Relaxed structures from a DFT study of gaseous [MgBr2]2; name: magnesium dibromide dimer

They can include metastable forms and fragments. An ion may have rearranged or come apart. Learned potentials proposed many of the starting structures.

The neutral form of (MgBr2)2 (4 Br and 2 Mg atoms, singlet), relaxed in ωB97X-D3(BJ):
6
pbc="F F F"
Mg -0.618 0.549 -1.422
Br -1.503 1.311 -3.427
Br -0.29 1.665 0.768
Mg 0.621 -0.548 1.422
Br 1.495 -1.315 3.429
Br 0.295 -1.663 -0.77

The cation of (MgBr2)2 (4 Br and 2 Mg atoms, charge +1, doublet), relaxed in ωB97X-D3(BJ):
6
pbc="F F F"
Mg -0.516 -0.009 1.447
Br 0.503 -1.241 -1.947
Br -1.71 1.502 -0.096
Mg 0.523 1.015 -1.032
Br -0.52 -2.252 0.501
Br 1.721 0.985 1.126

The anion of (MgBr2)2 (4 Br and 2 Mg atoms, charge -1, doublet), relaxed in ωB97X-D3(BJ):
6
pbc="F F F"
Mg -0.574 0.141 -0.535
Br -2.302 0.563 -2.137
Br 0.899 1.954 0.452
Mg 1.561 -0.383 1.451
Br -0.998 -0.898 1.74
Br 1.415 -1.377 -0.971
